Relaxed structures: Fd-3m La2Sn2O7(100) on Fm-3m CdO(100)

1 cell of La2Sn2O7(100) on 5 of CdO(100), with [01-1] along [01-3]; the film is strained by −1.7% and −1.7% in the plane and +1.6% along its normal. The learned potential PET-MAD placed the film on the substrate, for up to three pairs of terminations. DFT then relaxed up to 6 Å on each side of the interface, with the rest of the substrate held and the rest of the film rigid, and the same atoms of each slab alone.

The interface (50 Cd, 14 La, 99 O and 14 Sn atoms), relaxed in r2SCAN+rVV10:
177
Lattice="3.3274 6.6548 0 -6.6548 3.3274 0 0 0 56" pbc="T T F"
Cd -1.663 1.662 7.027
O -3.328 3.326 7.02
O 0 3.326 7.02
Cd -4.99 4.989 7.027
Cd -1.663 4.989 7.027
Cd 1.665 4.989 7.027
O -3.328 6.654 7.02
O 0 6.654 7.02
O 3.327 6.654 7.02
Cd -1.663 8.317 7.027
O -1.668 1.662 9.363
Cd -3.33 3.325 9.351
Cd -0.003 3.325 9.351
O -4.995 4.989 9.363
O -1.668 4.989 9.363
O 1.66 4.989 9.363
Cd -3.33 6.653 9.351
Cd -0.003 6.653 9.351
Cd 3.325 6.653 9.351
O -1.668 8.317 9.363
O 0 0 11.691
Cd -1.664 1.664 11.691
O -3.327 3.327 11.691
O 0 3.327 11.691
Cd -4.991 4.991 11.691
Cd -1.664 4.991 11.691
Cd 1.664 4.991 11.691
O -3.327 6.655 11.691
O 0 6.655 11.691
Cd -1.664 8.319 11.691
Cd 0 0 14.044
O -1.664 1.664 14.044
Cd -3.327 3.327 14.044
Cd 0 3.327 14.044
O -4.991 4.991 14.044
O -1.664 4.991 14.044
O 1.664 4.991 14.044
Cd -3.327 6.655 14.044
Cd 0 6.655 14.044
O -1.664 8.319 14.044
O 0 0 16.397
Cd -1.664 1.664 16.397
O -3.327 3.327 16.397
O 0 3.327 16.397
Cd -4.991 4.991 16.397
Cd -1.664 4.991 16.397
Cd 1.664 4.991 16.397
O -3.327 6.655 16.397
O 0 6.655 16.397
Cd -1.664 8.319 16.397
Cd 0 0 18.75
O -1.664 1.664 18.75
Cd -3.327 3.327 18.75
Cd 0 3.327 18.75
O -4.991 4.991 18.75
O -1.664 4.991 18.75
O 1.664 4.991 18.75
Cd -3.327 6.655 18.75
Cd 0 6.655 18.75
O -1.664 8.319 18.75
O 0 0 21.103
Cd -1.664 1.664 21.103
O -3.327 3.327 21.103
O 0 3.327 21.103
Cd -4.991 4.991 21.103
Cd -1.664 4.991 21.103
Cd 1.664 4.991 21.103
O -3.327 6.655 21.103
O 0 6.655 21.103
Cd -1.664 8.319 21.103
Cd 0 0 23.456
O -1.664 1.664 23.456
Cd -3.327 3.327 23.456
Cd 0 3.327 23.456
O -4.991 4.991 23.456
O -1.664 4.991 23.456
O 1.664 4.991 23.456
Cd -3.327 6.655 23.456
Cd 0 6.655 23.456
O -1.664 8.319 23.456
Cd 1.645 5.009 25.733
O -3.303 6.662 25.692
Cd -1.664 1.686 25.815
O -0.038 3.304 25.798
Cd -4.995 4.947 25.778
Cd -1.682 4.969 25.832
O 0.02 6.692 25.763
Cd -1.637 8.345 25.819
O -0.025 0.017 25.901
O -3.31 3.299 25.854
Cd -3.458 6.728 27.904
O 1.591 5.003 27.999
O -4.936 5.076 28.037
Cd 0.026 3.346 28.141
Cd 0.079 6.656 28.05
O -1.617 5.026 28.173
O -1.668 8.112 28.167
Cd -3.236 9.865 28.259
O -1.751 1.807 28.448
Cd -3.435 3.419 28.477
O -0.026 0.388 30.306
Sn -1.636 1.622 30.534
La -2.008 6.07 30.494
O -2.81 3.373 30.736
O 0.525 6.803 31.119
O -4.034 6.189 31.376
O -1.806 8.037 31.838
O -0.524 2.388 31.968
La -5.099 4.209 32.036
O -1.067 5.176 32.315
La -3.927 8.038 32.931
Sn -0.403 6.974 33.024
Sn -1.77 3.522 33.121
O -2.831 1.927 33.791
O -6.181 3.354 33.974
O -3.242 4.509 34.145
O 0.881 5.905 34.235
O -1.864 7.233 34.38
O -0.528 3.14 34.561
O -4.454 6.909 34.896
La -1.06 1.016 35.57
La -4.54 2.715 35.608
Sn 0.535 4.378 35.707
Sn -2.826 5.988 35.665
O -1.143 5.189 36.516
O -2.805 1.86 37.003
O 0.135 2.838 36.998
O -3.785 4.803 37.004
O 1.497 5.576 37.004
O -2.42 7.54 36.999
O -6.135 3.525 37.488
La -1.976 3.525 38.36
Sn -5.303 5.188 38.361
La -0.311 6.851 38.361
Sn -3.639 8.516 38.361
O -4.468 6.851 39.234
O -0.166 2.248 39.718
O -4.084 4.212 39.722
O -1.143 5.188 39.721
O 1.798 6.165 39.723
O -2.12 8.13 39.717
O -2.806 1.863 40.205
Sn -1.144 1.03 41.079
Sn -4.471 2.693 41.079
La 0.522 4.356 41.079
La -2.807 6.02 41.078
O -6.134 3.525 41.953
O -0.757 2.549 42.436
O -3.494 3.912 42.441
O 1.206 6.467 42.441
O -4.469 6.851 42.44
O -1.529 7.829 42.435
O -1.144 5.188 42.925
Sn -1.983 3.512 43.82
Sn -0.3 6.874 43.801
La -3.621 8.552 43.843
La -5.323 5.153 43.858
O -2.806 1.864 44.704
O -0.421 3.114 45.098
O -3.237 4.521 45.1
O 0.941 5.866 45.073
O -1.85 7.263 45.075
O -6.14 3.517 45.29
O -4.464 6.866 45.581
Sn 0.537 4.367 46.416
Sn -2.81 6.04 46.414
La -1.19 0.999 46.77
La -4.466 2.641 46.77
O -1.195 5.088 47.09
O 0.156 2.929 47.849
O -3.728 4.87 47.848
O 1.295 5.641 47.806
O -2.248 7.411 47.805
O -2.943 1.588 48.157
O -6.151 3.488 48.38
La -0.545 6.391 48.894
Sn -5.319 5.154 48.968

The strained slab of Fd-3m La2Sn2O7(100) alone (14 La, 49 O and 14 Sn atoms), relaxed in r2SCAN+rVV10:
77
Lattice="3.3274 6.6548 0 -6.6548 3.3274 0 0 0 32" pbc="T T F"
O 0.072 0.778 6.464
La -2.073 6.057 6.946
Sn -1.486 1.634 7.23
O -2.633 3.313 7.495
O 0.748 6.757 7.801
O -3.992 6.104 7.854
O -1.815 7.95 8.199
La -5.117 4.123 8.443
O -0.4 2.298 8.728
O -1.104 5.201 8.757
Sn -0.395 6.95 9.522
La -3.96 7.983 9.467
Sn -1.813 3.54 9.608
O -2.889 1.932 10.306
O -6.193 3.28 10.412
O -3.29 4.533 10.624
O 0.868 5.88 10.743
O -1.902 7.217 10.832
O -0.676 3.213 11.151
O -4.494 6.891 11.409
La -1.074 1.04 12.044
La -4.551 2.727 12.094
Sn 0.51 4.391 12.221
Sn -2.84 5.987 12.163
O -1.16 5.202 13.014
O -2.822 1.873 13.502
O 0.118 2.851 13.497
O -3.802 4.816 13.503
O 1.48 5.589 13.503
O -2.437 7.553 13.498
O -6.152 3.537 13.986
La -1.993 3.538 14.859
Sn -5.32 5.201 14.86
La -0.328 6.864 14.859
Sn -3.656 8.529 14.86
O -4.486 6.864 15.733
O -0.183 2.26 16.217
O -4.101 4.225 16.221
O -1.16 5.2 16.219
O 1.781 6.177 16.222
O -2.137 8.143 16.216
O -2.823 1.876 16.704
Sn -1.161 1.043 17.578
Sn -4.488 2.706 17.578
La 0.505 4.368 17.578
La -2.824 6.033 17.577
O -6.151 3.538 18.451
O -0.774 2.562 18.935
O -3.511 3.925 18.94
O 1.189 6.48 18.94
O -4.486 6.864 18.939
O -1.546 7.842 18.934
O -1.161 5.201 19.424
Sn -2 3.525 20.319
Sn -0.317 6.887 20.3
La -3.638 8.565 20.342
La -5.34 5.165 20.357
O -2.823 1.877 21.203
O -0.438 3.126 21.597
O -3.254 4.534 21.599
O 0.924 5.879 21.572
O -1.867 7.276 21.574
O -6.157 3.529 21.789
O -4.481 6.878 22.08
Sn 0.52 4.379 22.914
Sn -2.827 6.053 22.913
La -1.207 1.011 23.269
La -4.483 2.654 23.269
O -1.212 5.1 23.588
O 0.139 2.942 24.348
O -3.745 4.882 24.346
O 1.278 5.654 24.305
O -2.265 7.424 24.304
O -2.96 1.601 24.656
O -6.168 3.5 24.878
La -0.562 6.404 25.393
Sn -5.336 5.167 25.467

The interface (50 Cd, 14 La, 99 O and 14 Sn atoms), relaxed in r2SCAN+rVV10:
177
Lattice="3.3274 6.6548 0 -6.6548 3.3274 0 0 0 57.6" pbc="T T F"
Cd -1.663 1.662 6.915
O -3.328 3.326 6.907
O 0 3.326 6.907
Cd -4.99 4.989 6.915
Cd -1.663 4.989 6.915
Cd 1.665 4.989 6.915
O -3.328 6.654 6.907
O 0 6.654 6.907
O 3.327 6.654 6.907
Cd -1.663 8.317 6.915
Cd -3.33 3.325 9.239
Cd -0.003 3.325 9.239
Cd -3.33 6.653 9.239
Cd -0.003 6.653 9.239
Cd 3.325 6.653 9.239
O -1.668 1.662 9.251
O -4.995 4.989 9.251
O -1.668 4.989 9.251
O 1.66 4.989 9.251
O -1.668 8.317 9.251
O 0 0 11.579
Cd -1.664 1.664 11.579
O -3.327 3.327 11.579
O 0 3.327 11.579
Cd -4.991 4.991 11.579
Cd -1.664 4.991 11.579
Cd 1.664 4.991 11.579
O -3.327 6.655 11.579
O 0 6.655 11.579
Cd -1.664 8.319 11.579
Cd 0 0 13.932
O -1.664 1.664 13.932
Cd -3.327 3.327 13.932
Cd 0 3.327 13.932
O -4.991 4.991 13.932
O -1.664 4.991 13.932
O 1.664 4.991 13.932
Cd -3.327 6.655 13.932
Cd 0 6.655 13.932
O -1.664 8.319 13.932
O 0 0 16.285
Cd -1.664 1.664 16.285
O -3.327 3.327 16.285
O 0 3.327 16.285
Cd -4.991 4.991 16.285
Cd -1.664 4.991 16.285
Cd 1.664 4.991 16.285
O -3.327 6.655 16.285
O 0 6.655 16.285
Cd -1.664 8.319 16.285
Cd 0 0 18.638
O -1.664 1.664 18.638
Cd -3.327 3.327 18.638
Cd 0 3.327 18.638
O -4.991 4.991 18.638
O -1.664 4.991 18.638
O 1.664 4.991 18.638
Cd -3.327 6.655 18.638
Cd 0 6.655 18.638
O -1.664 8.319 18.638
O 0 0 20.99
Cd -1.664 1.664 20.99
O -3.327 3.327 20.99
O 0 3.327 20.99
Cd -4.991 4.991 20.99
Cd -1.664 4.991 20.99
Cd 1.664 4.991 20.99
O -3.327 6.655 20.99
O 0 6.655 20.99
Cd -1.664 8.319 20.99
Cd 0 0 23.343
O -1.664 1.664 23.343
Cd -3.327 3.327 23.343
Cd 0 3.327 23.343
O -4.991 4.991 23.343
O -1.664 4.991 23.343
O 1.664 4.991 23.343
Cd -3.327 6.655 23.343
Cd 0 6.655 23.343
O -1.664 8.319 23.343
O -3.359 3.284 25.648
O -0.029 3.375 25.619
Cd -1.678 8.317 25.615
Cd -1.619 1.601 25.694
Cd -5.02 5.011 25.652
Cd -1.67 4.985 25.72
Cd 1.667 5.03 25.708
O -3.262 6.68 25.706
O -3.264 9.936 25.692
O -0.077 6.691 25.759
O -5.061 5.272 27.845
Cd -3.315 3.191 27.854
O -1.732 1.552 27.966
Cd -0.023 3.314 28.011
O 1.776 5.139 27.984
Cd -3.454 6.734 28.011
O -1.678 4.668 28.093
Cd 0.05 6.513 28.155
Cd -0.024 0.179 28.41
O -1.748 7.032 29.275
O -4.741 3.164 29.394
La -2.695 4.813 30.713
Sn -1.574 8.374 30.788
O -3.283 8.925 31.548
O -4.408 5.741 31.684
O -3.76 2.917 31.914
O -1.524 6.695 31.896
O -1.309 1.372 32.035
O -1.344 4.199 32.559
La -5.938 4.269 32.888
La -4.001 7.401 33.245
Sn -2.292 2.489 33.333
Sn -0.715 5.849 33.519
O 0.147 7.498 34.269
O -3.143 9.204 34.505
O 0.656 4.849 34.567
O -0.789 2.133 34.689
O -3.46 3.5 34.663
O -2.257 6.299 34.666
O -4.823 5.852 35.138
Sn 0.197 3.342 36.014
Sn -3.183 5.023 36.011
La 1.908 6.71 35.985
La -1.489 8.45 35.963
O -1.484 4.197 36.862
O -0.206 1.847 37.345
O -2.761 6.549 37.346
O 0.181 7.523 37.349
O -4.125 3.812 37.35
O 1.157 4.584 37.35
O -3.148 9.188 37.834
La -2.316 2.533 38.707
Sn -5.643 4.197 38.707
La -0.652 5.86 38.707
Sn -3.979 7.525 38.708
O -4.809 5.86 39.581
O -0.506 1.256 40.064
O -4.424 3.22 40.068
O -1.483 4.196 40.067
O 1.457 5.173 40.069
O -2.461 7.138 40.064
O 0.181 7.526 40.552
La 0.181 3.364 41.426
La -3.147 5.029 41.425
Sn 1.843 6.693 41.426
Sn -1.484 8.356 41.425
O -3.148 9.189 42.299
O -1.097 1.558 42.783
O -3.834 2.921 42.787
O 0.866 5.475 42.788
O -4.81 5.86 42.786
O -1.87 6.838 42.782
O -1.484 4.197 43.271
Sn -2.314 2.505 44.115
La -5.674 4.152 44.139
Sn -0.633 5.876 44.126
La -4.015 7.599 44.187
O 0.186 7.523 44.988
O 0.509 4.743 45.348
O -0.788 2.062 45.4
O -3.534 3.451 45.599
O -2.077 6.349 45.611
O -3.092 9.182 45.627
O -4.707 5.858 45.88
Sn 0.18 3.267 46.706
Sn -3.076 5.049 46.737
La -1.29 8.294 46.928
La 2.093 6.878 47.237
O -1.549 4.058 47.572
O 1.126 4.581 47.947
O 0.151 1.781 48.019
O -0.045 7.036 48.421
O -2.937 8.752 48.574
O -3.125 5.789 48.678
Sn -4.15 7.383 49.279
La -0.636 5.215 49.446
O 1.23 4.438 50.672

The strained slab of Fd-3m La2Sn2O7(100) alone (14 La, 49 O and 14 Sn atoms), relaxed in r2SCAN+rVV10:
77
Lattice="3.3274 6.6548 0 -6.6548 3.3274 0 0 0 34.56" pbc="T T F"
O -3.815 2.751 6.668
La -2.78 4.51 7.898
Sn -1.273 8.351 8.067
O -1.139 6.472 8.682
O -3.054 8.732 8.777
O -4.356 5.626 8.926
O -1.359 1.278 9.339
O -3.812 2.936 9.399
O -1.364 4.14 9.781
La -5.952 4.205 10.118
La -4.081 7.376 10.429
Sn -2.264 2.462 10.643
Sn -0.721 5.841 10.616
O 0.091 7.466 11.473
O 0.607 4.836 11.749
O -3.183 9.158 11.725
O -2.294 6.277 11.751
O -0.762 2.084 11.946
O -3.42 3.447 11.992
O -4.816 5.864 12.359
Sn 0.196 3.345 13.235
Sn -3.175 5.033 13.223
La 1.889 6.682 13.208
La -1.503 8.436 13.173
O -1.484 4.202 14.079
O -0.206 1.851 14.562
O -4.126 3.816 14.567
O 1.156 4.589 14.567
O -2.761 6.553 14.562
O 0.181 7.528 14.566
O -3.149 9.192 15.051
La -2.317 2.538 15.924
Sn -5.644 4.201 15.924
La -0.652 5.864 15.924
Sn -3.98 7.529 15.924
O -4.809 5.864 16.797
O -0.507 1.26 17.281
O -4.425 3.225 17.285
O -1.484 4.2 17.284
O 1.457 5.177 17.286
O -2.461 7.143 17.28
O 0.18 7.53 17.769
La 0.181 3.368 18.643
La -3.148 5.033 18.642
Sn 1.843 6.697 18.642
Sn -1.485 8.361 18.642
O -3.148 9.193 19.516
O -1.098 1.562 19.999
O -3.835 2.925 20.004
O 0.865 5.48 20.004
O -4.81 5.864 20.003
O -1.87 6.842 19.999
O -1.485 4.201 20.488
Sn -2.314 2.51 21.332
Sn -0.634 5.88 21.343
La -5.675 4.156 21.356
La -4.015 7.604 21.403
O 0.186 7.528 22.205
O -0.789 2.067 22.617
O 0.509 4.747 22.564
O -3.535 3.455 22.815
O -2.077 6.353 22.828
O -3.093 9.186 22.843
O -4.707 5.862 23.097
Sn 0.18 3.271 23.923
Sn -3.077 5.054 23.954
La -1.29 8.298 24.145
La 2.092 6.882 24.453
O -1.549 4.062 24.789
O 0.151 1.786 25.236
O 1.125 4.585 25.164
O -0.045 7.041 25.638
O -2.938 8.756 25.791
O -3.126 5.793 25.895
Sn -4.15 7.387 26.496
La -0.637 5.219 26.662
O 1.23 4.443 27.888

The interface (50 Cd, 14 La, 99 O and 14 Sn atoms), relaxed in r2SCAN+rVV10:
177
Lattice="3.3274 6.6548 0 -6.6548 3.3274 0 0 0 57.6" pbc="T T F"
Cd -1.663 1.662 6.62
O -3.328 3.326 6.613
O 0 3.326 6.613
Cd -4.99 4.989 6.62
Cd -1.663 4.989 6.62
Cd 1.665 4.989 6.62
O -3.328 6.654 6.613
O 0 6.654 6.613
O 3.327 6.654 6.613
Cd -1.663 8.317 6.62
Cd -3.33 3.325 8.944
Cd -0.003 3.325 8.944
Cd -3.33 6.653 8.944
Cd -0.003 6.653 8.944
Cd 3.325 6.653 8.944
O -1.668 1.662 8.957
O -4.995 4.989 8.957
O -1.668 4.989 8.957
O 1.66 4.989 8.957
O -1.668 8.317 8.957
O 0 0 11.285
Cd -1.664 1.664 11.285
O -3.327 3.327 11.285
O 0 3.327 11.285
Cd -4.991 4.991 11.285
Cd -1.664 4.991 11.285
Cd 1.664 4.991 11.285
O -3.327 6.655 11.285
O 0 6.655 11.285
Cd -1.664 8.319 11.285
Cd 0 0 13.637
O -1.664 1.664 13.637
Cd -3.327 3.327 13.637
Cd 0 3.327 13.637
O -4.991 4.991 13.637
O -1.664 4.991 13.637
O 1.664 4.991 13.637
Cd -3.327 6.655 13.637
Cd 0 6.655 13.637
O -1.664 8.319 13.637
O 0 0 15.99
Cd -1.664 1.664 15.99
O -3.327 3.327 15.99
O 0 3.327 15.99
Cd -4.991 4.991 15.99
Cd -1.664 4.991 15.99
Cd 1.664 4.991 15.99
O -3.327 6.655 15.99
O 0 6.655 15.99
Cd -1.664 8.319 15.99
Cd 0 0 18.343
O -1.664 1.664 18.343
Cd -3.327 3.327 18.343
Cd 0 3.327 18.343
O -4.991 4.991 18.343
O -1.664 4.991 18.343
O 1.664 4.991 18.343
Cd -3.327 6.655 18.343
Cd 0 6.655 18.343
O -1.664 8.319 18.343
O 0 0 20.696
Cd -1.664 1.664 20.696
O -3.327 3.327 20.696
O 0 3.327 20.696
Cd -4.991 4.991 20.696
Cd -1.664 4.991 20.696
Cd 1.664 4.991 20.696
O -3.327 6.655 20.696
O 0 6.655 20.696
Cd -1.664 8.319 20.696
Cd 0 0 23.049
O -1.664 1.664 23.049
Cd -3.327 3.327 23.049
Cd 0 3.327 23.049
O -4.991 4.991 23.049
O -1.664 4.991 23.049
O 1.664 4.991 23.049
Cd -3.327 6.655 23.049
Cd 0 6.655 23.049
O -1.664 8.319 23.049
O -3.337 6.667 25.339
O -0.017 0.039 25.358
Cd -1.663 1.664 25.406
O -3.305 3.289 25.374
O -0.027 3.307 25.425
Cd -4.979 4.995 25.393
Cd -1.667 4.998 25.365
Cd 1.661 4.988 25.383
O 0.041 6.668 25.428
Cd -1.658 8.312 25.376
O -1.797 5.032 27.619
Cd -3.291 9.95 27.644
Cd -3.325 3.347 27.707
Cd 0.039 3.366 27.74
O -5.016 4.952 27.719
O 1.778 4.958 27.691
Cd -3.329 6.657 27.694
O -1.626 8.387 27.673
Cd -0.055 6.628 27.759
O -1.615 1.599 28.09
O -0.561 3.528 29.858
O 0.182 6.635 29.953
La -1.439 1.459 30.543
Sn -0.186 5.037 31.01
O -1.727 5.761 32.123
O -2.959 2.272 32.171
O 1.252 5.971 32.229
O -0.195 3.465 32.432
O 0.225 0.698 32.801
La -0.685 7.404 33.429
La -2.392 3.991 33.506
Sn 0.79 2.394 33.748
Sn 2.54 5.846 33.719
O 1.871 4.02 34.434
O -4.516 4.754 34.918
O -2.533 8.667 34.88
O -1.563 5.744 34.969
O 1.311 6.74 35.008
O -0.64 2.809 35.071
O -3.272 2.408 35.495
Sn -4.914 3.235 36.325
La 0.03 4.926 36.346
La -3.228 6.559 36.286
Sn -1.638 1.591 36.379
O 0.064 0.743 37.202
O -1.213 3.094 37.685
O 1.729 4.069 37.689
O -3.951 4.457 37.69
O 0.749 7.012 37.69
O -1.986 8.374 37.684
O -1.601 5.733 38.173
La 0.896 2.405 39.046
Sn -2.432 4.07 39.047
La 2.559 5.734 39.046
Sn -0.769 7.397 39.047
O -3.261 2.405 39.92
O 0.064 0.741 40.406
O -0.913 3.684 40.403
O -3.65 5.046 40.409
O 0.45 6.421 40.408
O -2.286 7.784 40.404
O 1.728 4.072 40.891
La -1.6 1.574 41.764
La -4.926 3.237 41.765
Sn 0.063 4.902 41.765
Sn -3.264 6.566 41.765
O -1.6 5.734 42.639
O -3.262 2.405 43.126
O -0.322 3.383 43.121
O -4.242 5.348 43.127
O 1.041 6.121 43.127
O -2.877 8.085 43.122
O 0.063 0.742 43.611
Sn 0.915 2.445 44.435
La -2.416 4.1 44.473
Sn 2.552 5.722 44.493
La -0.786 7.364 44.521
O 1.731 4.077 45.319
O -0.607 2.827 45.765
O -4.519 4.783 45.761
O -1.613 5.709 45.852
O 1.329 6.68 45.929
O -2.601 8.645 45.926
O -3.321 2.292 46.347
Sn -1.502 1.618 47.075
Sn -4.953 3.344 47.073
La 0.044 4.804 47.364
La -3.334 6.49 47.36
O -0.003 0.611 48.032
O -1.367 2.99 48.479
O -3.932 4.278 48.472
O 1.555 3.728 48.622
O -1.557 5.823 48.751
Sn -2.311 4.323 49.942
La 0.778 2.188 50.135
O -0.851 3.549 50.986
O -3.812 5.012 50.986

The strained slab of Fd-3m La2Sn2O7(100) alone (14 La, 49 O and 14 Sn atoms), relaxed in r2SCAN+rVV10:
77
Lattice="3.3274 6.6548 0 -6.6548 3.3274 0 0 0 34.56" pbc="T T F"
O -0.896 3.531 6.712
O 0.589 6.503 6.713
La -1.366 1.463 7.581
Sn -0.179 5.03 7.737
O -1.668 5.773 8.937
O -2.936 2.248 9.077
O -0.116 3.394 9.2
O 1.166 5.96 9.201
O 0.196 0.681 9.681
La -2.346 4.01 10.331
La -0.664 7.374 10.332
Sn 0.803 2.388 10.614
Sn 2.522 5.827 10.615
O 1.859 4.009 11.348
O -4.5 4.737 11.763
O -1.565 5.721 11.836
O -2.538 8.659 11.763
O -0.642 2.809 11.919
O 1.319 6.73 11.92
O -3.263 2.411 12.367
Sn -4.906 3.232 13.194
La 0.036 4.921 13.227
La -3.223 6.549 13.166
Sn -1.632 1.596 13.253
O 0.071 0.743 14.077
O -1.205 3.094 14.56
O 1.737 4.069 14.564
O -3.943 4.457 14.565
O 0.757 7.012 14.565
O -1.978 8.374 14.559
O -1.593 5.733 15.049
La 0.904 2.405 15.922
Sn -2.424 4.07 15.922
La 2.567 5.734 15.922
Sn -0.761 7.397 15.922
O -3.254 2.405 16.795
O 0.072 0.742 17.282
O -0.906 3.684 17.278
O -3.642 5.046 17.284
O 0.458 6.421 17.283
O -2.278 7.784 17.279
O 1.736 4.072 17.766
La -1.592 1.574 18.639
La -4.918 3.237 18.64
Sn 0.071 4.902 18.64
Sn -3.256 6.566 18.64
O -1.592 5.734 19.514
O -3.254 2.405 20.001
O -0.314 3.383 19.997
O -4.234 5.348 20.002
O 1.048 6.121 20.002
O -2.869 8.086 19.997
O 0.071 0.742 20.486
Sn 0.923 2.445 21.31
La -2.408 4.1 21.348
Sn 2.56 5.723 21.368
La -0.778 7.364 21.396
O 1.739 4.077 22.194
O -0.599 2.827 22.64
O -4.511 4.784 22.636
O -1.605 5.709 22.727
O 1.337 6.68 22.804
O -2.593 8.646 22.801
O -3.313 2.292 23.222
Sn -4.945 3.344 23.948
Sn -1.494 1.618 23.95
La 0.052 4.804 24.239
La -3.326 6.49 24.235
O 0.005 0.611 24.908
O -3.924 4.278 25.347
O -1.359 2.991 25.354
O 1.563 3.728 25.497
O -1.549 5.823 25.626
Sn -2.303 4.323 26.817
La 0.786 2.189 27.01
O -0.843 3.549 27.861
O -3.804 5.012 27.861
